Relaxed structures from a DFT study of these cases:
- a full inhibitor layer of ethanol (bound by EtOH → C2H5O* + ½ H2) on bare TiN(100)
- an inhibitor layer of ethanol (bound by EtOH → C2H5O* + ½ H2) on bare TiN(100)

They can include metastable forms and reference structures, such as a clean host or a free molecule. Learned potentials proposed many of the starting structures, and made any amorphous part.

A slab (C22H55N80O11Ti80), relaxed in r2SCAN+rVV10 with the first 80 atoms held:
248
Lattice="13.3585 0 0 0 13.3585 0 0 0 25" pbc="T T F"
N 0 0 6
N 6.679 0 6
Ti 4.676 0.668 6
Ti 11.355 0.668 6
N 2.672 1.336 6
N 9.351 1.336 6
Ti 0.668 2.004 6
Ti 7.347 2.004 6
N 5.343 2.672 6
N 12.023 2.672 6
Ti 3.34 3.34 6
Ti 10.019 3.34 6
N 1.336 4.008 6
N 8.015 4.008 6
Ti 6.011 4.676 6
Ti 12.691 4.676 6
N 4.008 5.343 6
N 10.687 5.343 6
Ti 2.004 6.011 6
Ti 8.683 6.011 6
N 0 6.679 6
N 6.679 6.679 6
Ti 4.676 7.347 6
Ti 11.355 7.347 6
N 2.672 8.015 6
N 9.351 8.015 6
Ti 0.668 8.683 6
Ti 7.347 8.683 6
N 5.343 9.351 6
N 12.023 9.351 6
Ti 3.34 10.019 6
Ti 10.019 10.019 6
N 1.336 10.687 6
N 8.015 10.687 6
Ti 6.011 11.355 6
Ti 12.691 11.355 6
N 4.008 12.023 6
N 10.687 12.023 6
Ti 2.004 12.691 6
Ti 8.683 12.691 6
Ti 0 0 8.112
Ti 6.679 0 8.112
N 4.676 0.668 8.112
N 11.355 0.668 8.112
Ti 2.672 1.336 8.112
Ti 9.351 1.336 8.112
N 0.668 2.004 8.112
N 7.347 2.004 8.112
Ti 5.343 2.672 8.112
Ti 12.023 2.672 8.112
N 3.34 3.34 8.112
N 10.019 3.34 8.112
Ti 1.336 4.008 8.112
Ti 8.015 4.008 8.112
N 6.011 4.676 8.112
N 12.691 4.676 8.112
Ti 4.008 5.343 8.112
Ti 10.687 5.343 8.112
N 2.004 6.011 8.112
N 8.683 6.011 8.112
Ti 0 6.679 8.112
Ti 6.679 6.679 8.112
N 4.676 7.347 8.112
N 11.355 7.347 8.112
Ti 2.672 8.015 8.112
Ti 9.351 8.015 8.112
N 0.668 8.683 8.112
N 7.347 8.683 8.112
Ti 5.343 9.351 8.112
Ti 12.023 9.351 8.112
N 3.34 10.019 8.112
N 10.019 10.019 8.112
Ti 1.336 10.687 8.112
Ti 8.015 10.687 8.112
N 6.011 11.355 8.112
N 12.691 11.355 8.112
Ti 4.008 12.023 8.112
Ti 10.687 12.023 8.112
N 2.004 12.691 8.112
N 8.683 12.691 8.112
Ti 4.677 0.64 10.223
Ti 11.363 0.711 10.215
N 9.349 1.332 10.242
Ti 0.67 2.005 10.221
Ti 7.35 2.007 10.23
N 5.346 2.674 10.246
Ti 3.341 3.332 10.226
Ti 10.024 3.367 10.224
N 1.333 4.021 10.239
Ti 12.651 4.641 10.217
Ti 6.017 4.712 10.224
Ti 2.041 6.04 10.219
Ti 8.676 5.979 10.229
N 0.003 6.667 10.237
Ti 4.668 7.319 10.223
Ti 11.353 7.362 10.223
N 9.346 8.005 10.236
Ti 0.667 8.684 10.22
Ti 7.347 8.682 10.225
N 5.343 9.351 10.245
Ti 3.336 10.009 10.222
Ti 10.018 10.018 10.22
N 1.34 10.699 10.23
Ti 12.681 11.314 10.215
Ti 6.017 11.385 10.223
N 10.683 12.033 10.235
Ti 2.041 12.722 10.212
Ti 8.643 12.657 10.211
N 0.003 13.348 10.236
N 6.677 0.006 10.266
N 2.677 1.343 10.258
N 12.02 2.67 10.264
N 8.012 4.002 10.263
N 4.01 5.337 10.268
N 10.684 5.352 10.267
N 6.681 6.685 10.264
N 2.674 8.021 10.257
N 12.021 9.346 10.255
N 8.011 10.678 10.26
N 4.011 12.016 10.266
Ti 13.352 0.016 12.208
Ti 9.357 1.333 12.213
Ti 5.341 2.669 12.217
Ti 1.329 3.993 12.216
Ti 13.355 6.703 12.207
Ti 9.36 8.027 12.218
Ti 5.342 9.351 12.214
Ti 1.329 10.678 12.208
Ti 10.692 12.007 12.206
N 11.349 0.65 12.341
N 4.673 0.682 12.319
N 0.664 2.002 12.298
N 7.348 1.998 12.302
N 3.333 3.331 12.312
N 10.026 3.325 12.309
N 6.018 4.666 12.309
N 12.701 4.677 12.317
N 1.988 6.015 12.328
N 8.679 6.018 12.303
N 4.67 7.364 12.314
N 11.364 7.367 12.313
N 0.661 8.688 12.306
N 7.346 8.689 12.309
N 3.334 10.01 12.304
N 10.031 10.017 12.313
N 6.017 11.338 12.306
N 12.693 11.367 12.339
N 1.988 12.69 12.318
N 8.7 12.691 12.324
Ti 10.707 5.335 12.535
Ti 3.989 5.354 12.543
Ti 3.991 12.031 12.535
Ti 2.67 1.344 12.565
Ti 12.024 2.659 12.603
Ti 8.007 4.007 12.564
Ti 6.694 6.681 12.578
Ti 2.672 8.031 12.576
Ti 12.023 9.356 12.584
Ti 8.012 10.671 12.573
Ti 6.697 13.352 12.573
O 6.671 0.093 14.382
O 2.525 1.298 14.388
O 12.08 2.633 14.402
O 8.064 3.862 14.37
O 4.023 5.177 14.361
O 10.693 5.53 14.354
O 6.677 6.802 14.374
O 2.553 8.019 14.396
O 12.149 9.453 14.415
O 8.148 10.657 14.379
O 4.009 11.852 14.352
H 4.433 3.204 14.734
H 10.148 7.488 14.694
H 4.41 9.881 14.746
H 0.029 4.907 14.911
H 0.648 0.762 15.017
H 1.178 3.533 15.036
H 0.696 9.932 15.017
H 12.884 11.267 15.031
H 8.522 1.996 15.087
H 9.837 3.19 15.114
H 5.734 4.364 15.13
H 1.964 6.2 15.1
H 0.712 7.472 15.121
H 10.031 11.081 15.064
H 1.892 12.842 15.079
H 6.226 1.899 15.229
C 4.648 4.204 15.157
C 10.089 6.49 15.177
H 6.413 8.653 15.192
C 13.004 10.192 15.246
C 4.584 10.882 15.182
H 5.669 11.05 15.23
C 1.709 0.552 15.252
H 4.929 0.685 15.268
C 8.763 3.058 15.282
H 9.026 6.243 15.291
C 1.785 7.262 15.296
H 5.026 7.537 15.312
C 6.011 0.829 15.379
C 6.12 7.608 15.378
C 8.976 11.191 15.373
C 0.328 4.044 15.508
H 8.756 12.263 15.475
C 12.505 3.106 15.646
H 11.672 3.636 16.124
H 12.761 2.246 16.28
H 11.859 6.793 16.356
H 0.657 4.403 16.486
C 10.801 6.571 16.512
H 2.883 10.739 16.492
H 3.051 4.063 16.598
C 4.127 4.236 16.58
H 9.065 9.425 16.605
C 3.959 10.914 16.563
C 1.997 0.898 16.7
C 8.394 3.419 16.708
C 6.606 7.179 16.75
C 2.148 7.586 16.731
C 12.712 9.928 16.709
C 8.754 10.469 16.687
C 6.477 0.404 16.758
H 7.541 0.608 16.891
H 3.047 0.7 16.926
H 1.798 1.952 16.899
H 7.326 3.27 16.885
H 8.627 4.467 16.902
H 6.405 6.119 16.91
H 7.68 7.343 16.854
H 3.205 7.377 16.904
H 12.849 8.873 16.948
H 11.682 10.201 16.944
H 6.311 12.695 16.905
H 4.33 5.202 17.045
H 1.963 8.637 16.957
H 7.695 10.491 16.953
H 4.119 11.883 17.037
H 10.721 5.625 17.052
H 10.374 7.361 17.134
H 4.609 3.456 17.176
H 4.393 10.137 17.198
H 0.023 10.516 17.342
H 1.379 0.293 17.368
H 8.95 2.8 17.416
H 1.559 6.974 17.419
H 5.926 0.95 17.53
H 6.096 7.753 17.528
H 9.325 10.94 17.49
